Relaxed structures from a DFT study of Be on Ga's site at the As core of the 30° Shockley partial in GaAs (F-43m)

They can include metastable forms and reference structures, such as a clean host or a free molecule. Learned potentials proposed many of the starting structures, and made any amorphous part.

The defect in the dipole's cell (As288BeGa287, charge +1), relaxed in r2SCAN:
576
Lattice="21.4436 -19.6645 0.9696 20.3312 19.6645 -0.8532 0 0 16.0337" pbc="T T T"
As 12.489 9.401 -0.361
Ga 28.721 10.231 -0.287
As 17.189 6.132 -0.186
As 24.148 6.124 -0.155
Ga 19.508 6.941 -0.155
Ga 26.455 6.94 -0.206
As 19.486 9.397 -0.168
As 26.424 9.392 -0.213
Ga 14.822 10.21 -0.236
Ga 21.802 10.212 -0.163
As 14.853 12.674 -0.208
Ga 24.119 13.494 -0.158
As 21.909 2.852 -0.072
Ga 17.248 3.679 -0.12
Ga 24.215 3.671 -0.097
As 21.808 12.669 -0.129
Ga 17.184 13.486 -0.138
As 24.154 15.948 -0.082
Ga 15.185 0.411 0.047
Ga 22.021 0.398 0.046
As 17.254 15.945 -0.049
Ga 19.586 16.778 -0.028
As 12.939 -0.454 0.128
Ga 26.863 -2.86 0.239
Ga 12.973 -2.91 0.286
As 29.296 -6.937 0.403
As 31.643 -3.587 0.396
Ga 10.723 -6.285 0.464
Ga 31.623 -6.071 0.496
As 10.741 -3.877 0.464
As 8.389 -7.002 0.592
Ga 6.109 -2.83 0.703
As 6.216 -0.364 0.714
Ga 33.999 -2.811 0.86
Ga 3.966 0.427 0.955
As 41.231 -0.423 1.098
Ga 38.941 0.412 1.166
As 4.235 2.879 1.206
Ga 6.611 3.664 1.225
As 34.166 -0.369 1.288
As 6.642 6.129 1.367
Ga 34.491 3.748 1.507
As 34.529 6.19 1.541
Ga 8.98 6.925 1.552
Ga 11.326 10.251 1.616
As 9.562 -0.609 1.742
As 11.411 2.809 1.666
As 32.192 2.992 1.679
As 13.682 6.128 1.718
Ga 29.908 7 1.674
As 29.89 9.438 1.693
Ga 13.723 3.67 1.793
As 27.621 6.136 1.79
Ga 16.008 6.942 1.802
Ga 22.987 6.938 1.85
As 15.996 9.401 1.781
As 22.958 9.393 1.837
Ga 18.32 10.212 1.833
Ga 25.268 10.208 1.799
As 25.262 12.66 1.828
As 18.425 2.857 1.908
As 25.381 2.856 1.911
Ga 20.738 3.67 1.919
Ga 27.68 3.68 1.852
As 20.674 6.125 1.858
As 18.339 12.671 1.869
Ga 20.659 13.49 1.885
Ga 23.034 16.779 1.946
As 23.217 -0.419 2.049
As 30.045 -0.41 1.956
Ga 25.519 0.402 2.011
As 20.715 15.947 1.972
As 16.262 -0.414 2.107
Ga 11.743 0.396 2.067
Ga 18.562 0.407 2.067
As 18.735 -16.789 2.212
Ga 21.049 -15.959 2.173
As 21.042 -3.684 2.191
Ga 16.401 -2.867 2.216
Ga 23.356 -2.872 2.194
As 21.113 -13.503 2.256
Ga 16.501 -12.669 2.315
Ga 23.436 -12.688 2.262
As 16.504 -10.218 2.338
As 23.455 -10.229 2.293
Ga 18.814 -9.406 2.294
Ga 25.781 -9.417 2.335
As 18.79 -6.952 2.276
As 25.77 -6.958 2.309
Ga 21.103 -6.139 2.26
As 14.108 -3.701 2.303
As 28.053 -3.68 2.286
Ga 30.374 -2.823 2.323
Ga 14.152 -6.154 2.352
Ga 28.096 -6.137 2.38
Ga 9.549 -2.987 2.399
Ga 32.171 0.652 2.385
As 30.449 -10.261 2.484
Ga 11.874 -9.432 2.466
As 11.856 -6.99 2.49
As 32.793 -6.936 2.535
Ga 7.23 -6.179 2.605
As 7.241 -3.736 2.653
Ga 7.466 0.411 2.695
Ga 35.133 -6.153 2.754
As 35.192 -3.693 2.844
Ga 37.546 -2.892 2.932
As 2.857 -0.422 2.96
Ga 0.571 0.419 3.03
As 37.794 -0.437 3.151
Ga 35.509 0.366 3.256
As 7.791 2.821 3.253
As 35.62 2.856 3.465
Ga 10.16 3.576 3.599
As 10.16 6.067 3.591
Ga 33.38 6.992 3.564
As 12.491 9.404 3.648
Ga 31.086 3.848 3.693
As 31.051 6.262 3.682
Ga 12.485 6.927 3.697
Ga 28.734 10.234 3.716
As 14.917 2.854 3.841
As 28.842 2.861 3.844
As 17.183 6.126 3.823
Ga 26.462 6.951 3.799
As 19.486 9.395 3.839
As 26.43 9.403 3.793
Ga 14.821 10.217 3.773
Ga 21.803 10.212 3.845
As 14.845 12.683 3.804
As 21.913 2.854 3.933
Ga 17.242 3.669 3.892
Ga 24.216 3.671 3.909
As 24.156 6.127 3.852
Ga 19.504 6.938 3.855
As 21.816 12.671 3.878
Ga 17.176 13.487 3.875
Ga 24.13 13.492 3.85
As 24.184 15.951 3.924
Ga 22.055 0.401 4.043
Ga 28.915 0.379 3.981
As 17.237 15.946 3.972
Ga 19.566 16.776 3.987
As 19.759 -0.417 4.062
As 26.628 -0.422 4.058
Ga 15.043 0.409 4.085
As 22.193 -16.783 4.174
Ga 17.581 -15.964 4.23
Ga 24.526 -15.956 4.176
As 17.574 -3.688 4.217
As 24.532 -3.691 4.222
Ga 19.876 -2.87 4.186
As 12.72 -0.433 4.192
As 17.644 -13.505 4.304
As 24.591 -13.499 4.272
Ga 19.956 -12.684 4.267
Ga 26.927 -12.694 4.328
As 19.969 -10.226 4.296
Ga 22.288 -9.413 4.293
As 15.326 -6.962 4.341
As 22.268 -6.956 4.274
Ga 17.63 -6.142 4.281
Ga 24.59 -6.147 4.298
Ga 12.933 -2.881 4.297
Ga 26.851 -2.868 4.256
As 13.049 -10.237 4.438
As 26.955 -10.229 4.352
Ga 15.35 -9.41 4.354
As 29.3 -6.934 4.41
As 31.661 -3.585 4.401
Ga 29.288 -9.41 4.461
Ga 10.667 -6.131 4.483
Ga 31.63 -6.069 4.501
As 10.628 -3.654 4.493
As 8.378 -6.982 4.596
Ga 6.173 -2.89 4.712
As 6.419 -0.429 4.801
Ga 34.041 -2.848 4.854
Ga 4.097 0.415 4.936
Ga 32.256 0.648 4.869
As 41.166 -0.423 5.125
Ga 38.875 0.414 5.206
As 4.252 2.873 5.203
As 34.382 -0.434 5.284
Ga 6.605 3.673 5.253
As 6.648 6.136 5.368
Ga 34.512 3.753 5.486
As 34.537 6.194 5.549
As 32.229 2.973 5.643
Ga 8.988 6.926 5.557
Ga 11.327 10.253 5.625
As 11.379 2.786 5.711
As 13.672 6.113 5.732
Ga 29.902 7.01 5.711
As 29.887 9.447 5.712
Ga 13.715 3.648 5.813
Ga 27.671 3.685 5.83
As 27.615 6.141 5.798
Ga 16.002 6.934 5.811
As 15.994 9.395 5.787
As 22.957 9.39 5.845
Ga 18.319 10.207 5.84
Ga 25.267 10.202 5.809
As 25.256 12.652 5.844
As 18.432 2.858 5.914
As 25.374 2.856 5.92
Ga 20.743 3.67 5.926
As 20.677 6.125 5.865
Ga 22.989 6.936 5.855
As 18.341 12.666 5.874
Ga 20.661 13.487 5.89
Ga 23.038 16.783 5.945
As 30.243 -0.353 5.951
Ga 18.586 0.407 6.041
Ga 25.481 0.401 6.049
As 20.72 15.946 5.971
As 16.294 -0.42 6.059
As 23.189 -0.422 6.076
As 18.721 -16.787 6.224
Ga 21.039 -15.957 6.185
As 21.038 -3.686 6.206
Ga 16.405 -2.872 6.209
Ga 23.351 -2.875 6.206
As 21.108 -13.501 6.266
Ga 16.507 -12.666 6.322
Ga 23.431 -12.679 6.274
As 23.455 -10.222 6.302
Ga 18.816 -9.405 6.306
Ga 25.784 -9.411 6.345
As 18.788 -6.951 6.29
As 25.779 -6.95 6.317
Ga 14.158 -6.159 6.346
Ga 21.101 -6.141 6.272
As 14.114 -3.707 6.283
As 28.077 -3.66 6.291
Ga 30.403 -2.787 6.321
Ga 11.62 0.386 6.271
As 16.506 -10.216 6.352
Ga 11.875 -9.439 6.442
As 11.861 -6.998 6.434
Ga 28.108 -6.124 6.387
As 30.451 -10.261 6.491
As 32.79 -6.934 6.546
Ga 7.227 -6.204 6.629
Ga 9.521 -3.002 6.622
As 7.221 -3.765 6.712
Ga 35.128 -6.15 6.775
As 35.177 -3.689 6.88
As 2.879 -0.415 6.916
Ga 7.346 0.436 6.946
Ga 37.527 -2.879 6.953
Ga 0.59 0.421 6.996
As 37.715 -0.418 7.207
As 9.512 -0.611 7.258
Ga 35.415 0.442 7.343
As 7.756 2.855 7.29
As 35.603 2.9 7.485
Ga 10.146 3.6 7.632
As 10.152 6.081 7.606
Ga 33.373 6.997 7.571
Ga 31.088 3.73 7.679
As 31.07 6.182 7.679
Ga 12.484 6.931 7.707
As 12.492 9.407 7.656
Ga 28.721 10.232 7.729
As 28.814 2.885 7.842
As 17.19 6.133 7.831
Ga 26.455 6.94 7.811
As 19.485 9.397 7.849
As 26.424 9.392 7.805
Ga 14.825 10.213 7.781
As 14.854 12.676 7.809
Ga 29 0.439 7.915
As 14.941 2.852 7.851
As 21.909 2.852 7.945
Ga 17.253 3.68 7.898
Ga 24.215 3.671 7.919
As 24.148 6.124 7.863
Ga 19.509 6.941 7.863
Ga 21.801 10.209 7.854
As 21.805 12.665 7.889
Ga 17.185 13.487 7.88
Ga 24.115 13.483 7.862
As 24.14 15.936 7.939
As 26.699 -0.41 8.034
As 17.255 15.946 7.969
Ga 19.587 16.779 7.993
As 19.718 -0.415 8.083
Ga 15.206 0.413 8.071
Ga 22.021 0.398 8.063
As 22.198 -16.783 8.174
Ga 17.582 -15.959 8.247
Ga 24.53 -15.958 8.183
As 17.557 -3.683 8.229
As 24.542 -3.686 8.228
Ga 19.863 -2.868 8.196
As 12.961 -0.455 8.16
As 17.644 -13.501 8.316
As 24.593 -13.501 8.273
Ga 19.956 -12.684 8.279
Ga 26.929 -12.699 8.338
As 19.974 -10.226 8.306
Ga 22.291 -9.411 8.304
As 22.275 -6.954 8.282
Ga 17.618 -6.139 8.292
Ga 24.597 -6.143 8.306
Ga 12.982 -2.916 8.303
Ga 26.863 -2.86 8.256
As 13.028 -10.218 8.449
As 26.955 -10.232 8.361
Ga 15.338 -9.41 8.363
As 15.31 -6.957 8.353
As 29.296 -6.938 8.42
As 31.644 -3.587 8.413
Ga 29.287 -9.414 8.469
Ga 10.727 -6.3 8.486
Ga 31.624 -6.071 8.513
As 10.752 -3.892 8.492
As 8.388 -6.999 8.612
Ga 6.104 -2.892 8.739
Ga 33.999 -2.811 8.876
As 6.151 -0.422 8.89
Ga 3.911 0.439 8.99
As 41.236 -0.422 9.123
Ga 38.944 0.411 9.185
As 4.225 2.884 9.224
As 34.167 -0.369 9.304
Ga 6.59 3.681 9.295
As 6.639 6.141 9.391
Ga 34.491 3.748 9.524
As 34.529 6.19 9.558
Ga 8.983 6.926 9.578
Ga 11.326 10.251 9.635
As 11.42 2.807 9.701
As 32.192 2.993 9.695
As 13.684 6.13 9.737
Ga 29.908 7 9.69
As 29.89 9.438 9.71
As 9.567 -0.615 9.789
Ga 13.733 3.671 9.814
As 27.62 6.136 9.807
Ga 16.01 6.943 9.82
As 15.997 9.402 9.799
Ga 25.268 10.208 9.818
As 25.263 12.659 9.849
As 18.426 2.857 9.927
As 25.38 2.856 9.928
Ga 20.739 3.67 9.937
Ga 27.679 3.68 9.868
As 20.675 6.125 9.876
Ga 22.987 6.938 9.867
As 22.959 9.393 9.855
Ga 18.321 10.213 9.85
As 18.34 12.672 9.887
Ga 20.659 13.49 9.904
As 30.045 -0.41 9.972
Ga 25.519 0.402 10.027
As 20.717 15.948 9.991
Ga 23.035 16.782 9.975
As 16.267 -0.414 10.134
As 23.217 -0.42 10.066
Ga 11.755 0.39 10.098
Ga 18.566 0.407 10.088
As 18.736 -16.789 10.229
Ga 21.05 -15.96 10.194
As 21.042 -3.685 10.208
Ga 16.402 -2.867 10.234
Ga 23.356 -2.873 10.21
As 21.114 -13.503 10.274
Ga 16.502 -12.669 10.332
Ga 23.436 -12.688 10.285
As 23.455 -10.23 10.312
Ga 18.814 -9.406 10.311
As 18.79 -6.952 10.293
As 25.771 -6.96 10.327
Ga 21.103 -6.14 10.277
As 14.11 -3.701 10.325
As 28.053 -3.68 10.303
Ga 30.374 -2.824 10.34
As 16.504 -10.219 10.355
Ga 25.782 -9.421 10.357
Ga 14.152 -6.154 10.37
Ga 28.096 -6.138 10.398
Ga 9.555 -3.001 10.425
Ga 32.171 0.652 10.4
As 30.449 -10.26 10.502
Ga 11.875 -9.435 10.485
As 11.857 -6.993 10.514
As 32.793 -6.935 10.552
Ga 7.232 -6.184 10.633
As 7.247 -3.742 10.695
Ga 35.133 -6.153 10.772
Ga 7.47 0.391 10.829
As 35.191 -3.692 10.861
Ga 37.546 -2.892 10.949
As 2.86 -0.421 11.011
Ga 0.573 0.419 11.063
As 37.793 -0.437 11.168
Ga 35.508 0.366 11.273
As 7.789 2.82 11.288
As 35.619 2.855 11.482
Ga 10.161 3.577 11.632
As 10.159 6.067 11.613
Ga 33.38 6.992 11.581
Ga 31.086 3.848 11.709
As 31.051 6.262 11.698
Ga 12.484 6.927 11.716
As 12.491 9.404 11.666
Ga 28.735 10.231 11.734
As 17.184 6.126 11.841
Ga 26.462 6.951 11.816
As 26.43 9.403 11.811
Ga 14.821 10.217 11.791
As 14.845 12.683 11.821
As 14.916 2.855 11.863
As 28.842 2.861 11.861
Ga 17.241 3.669 11.911
Ga 24.217 3.671 11.926
As 24.156 6.127 11.869
Ga 19.505 6.939 11.872
As 19.487 9.397 11.857
Ga 21.804 10.215 11.862
As 21.82 12.674 11.896
Ga 17.176 13.487 11.893
Ga 24.135 13.503 11.87
As 24.2 15.961 11.945
Ga 28.915 0.379 11.997
As 21.913 2.854 11.951
As 17.236 15.946 11.989
Ga 19.565 16.775 12.005
As 19.761 -0.417 12.082
As 26.628 -0.422 12.075
Ga 15.036 0.409 12.108
Ga 22.056 0.401 12.06
As 22.195 -16.783 12.194
Ga 17.581 -15.964 12.248
Ga 24.529 -15.96 12.212
As 17.574 -3.689 12.235
As 24.532 -3.691 12.238
Ga 19.876 -2.87 12.203
As 12.711 -0.429 12.228
As 17.644 -13.505 12.321
As 24.593 -13.502 12.293
Ga 19.956 -12.685 12.285
As 19.969 -10.226 12.313
Ga 22.288 -9.413 12.311
As 22.268 -6.956 12.291
Ga 17.63 -6.142 12.299
Ga 24.59 -6.147 12.315
Ga 12.927 -2.876 12.315
Ga 26.851 -2.868 12.272
Ga 26.93 -12.7 12.365
As 26.956 -10.233 12.375
Ga 15.35 -9.41 12.371
As 15.326 -6.962 12.359
As 29.3 -6.935 12.427
As 31.66 -3.585 12.418
As 13.049 -10.238 12.457
Ga 29.288 -9.411 12.481
Ga 10.665 -6.126 12.505
Ga 31.629 -6.07 12.519
As 10.624 -3.65 12.525
As 8.381 -6.988 12.619
Ga 6.186 -2.839 12.749
Ga 34.04 -2.848 12.871
Ga 32.255 0.648 12.885
As 6.507 -0.403 12.97
Ga 4.166 0.399 12.974
As 41.16 -0.424 13.148
Ga 38.871 0.415 13.225
As 4.268 2.866 13.225
As 34.381 -0.434 13.3
Ga 6.632 3.638 13.332
As 6.655 6.114 13.396
Ga 34.512 3.753 13.502
As 34.537 6.193 13.566
Ga 8.985 6.924 13.581
Ga 11.325 10.252 13.643
As 11.368 2.78 13.734
As 32.229 2.973 13.66
As 13.669 6.11 13.749
Ga 29.903 7.008 13.729
As 29.888 9.445 13.73
Ga 13.699 3.643 13.831
Ga 27.671 3.684 13.847
As 27.616 6.141 13.815
Ga 15.998 6.932 13.828
As 15.993 9.394 13.804
Ga 25.266 10.203 13.826
As 18.431 2.857 13.932
As 25.374 2.856 13.937
Ga 20.742 3.67 13.943
As 20.676 6.124 13.882
Ga 22.988 6.936 13.872
As 22.957 9.39 13.862
Ga 18.318 10.207 13.857
As 18.341 12.666 13.891
As 25.257 12.652 13.862
Ga 20.661 13.489 13.906
As 30.243 -0.353 13.967
As 20.723 15.946 13.987
Ga 23.041 16.789 13.96
As 16.292 -0.42 14.077
As 23.19 -0.422 14.093
Ga 18.583 0.407 14.058
Ga 25.482 0.401 14.066
As 18.721 -16.787 14.241
Ga 21.039 -15.957 14.204
As 21.039 -3.686 14.223
Ga 16.402 -2.872 14.227
Ga 23.351 -2.874 14.223
As 21.108 -13.501 14.283
Ga 16.507 -12.666 14.339
Ga 23.432 -12.682 14.294
As 23.456 -10.223 14.319
Ga 18.815 -9.405 14.323
As 18.788 -6.951 14.307
As 25.779 -6.949 14.334
Ga 21.101 -6.141 14.289
As 14.11 -3.705 14.301
As 28.076 -3.66 14.307
Ga 30.403 -2.787 14.338
Ga 11.539 0.364 14.297
As 16.506 -10.216 14.368
Ga 25.784 -9.411 14.364
Ga 14.157 -6.156 14.363
Ga 28.107 -6.124 14.404
As 30.451 -10.262 14.508
Ga 11.875 -9.437 14.46
As 11.86 -6.997 14.453
As 32.789 -6.934 14.563
Ga 7.227 -6.199 14.647
Ga 9.503 -2.947 14.644
As 7.221 -3.77 14.732
Ga 35.128 -6.151 14.792
As 35.176 -3.69 14.897
As 2.884 -0.412 14.93
Ga 37.526 -2.88 14.97
Ga 0.597 0.421 15.01
Be 7.39 0.42 14.986
As 9.387 -0.554 15.243
As 37.71 -0.418 15.224
As 7.752 2.696 15.318
Ga 35.412 0.442 15.36
As 35.602 2.9 15.502
Ga 10.077 3.578 15.632
As 10.147 6.066 15.621
Ga 33.373 6.997 15.588
Ga 31.088 3.729 15.696
As 31.07 6.182 15.697
Ga 12.474 6.923 15.723
Ga 29.001 0.439 15.932
As 14.936 2.852 15.865
As 28.815 2.885 15.859
As 19.718 -0.415 16.098
As 26.699 -0.409 16.052
As 22.201 -16.783 16.191
Ga 24.537 -15.967 16.199
As 17.557 -3.683 16.245
As 24.542 -3.684 16.244
Ga 19.862 -2.868 16.213
Ga 17.581 -15.959 16.263
As 17.643 -13.501 16.332
As 24.596 -13.506 16.29
Ga 19.956 -12.683 16.295
As 19.973 -10.226 16.322
Ga 22.291 -9.411 16.32
As 22.274 -6.953 16.299
Ga 17.618 -6.138 16.309
Ga 24.596 -6.142 16.322
Ga 26.934 -12.701 16.354
As 26.955 -10.233 16.377
Ga 15.338 -9.409 16.38
As 15.31 -6.957 16.37
As 13.028 -10.218 16.465
Ga 29.287 -9.413 16.486
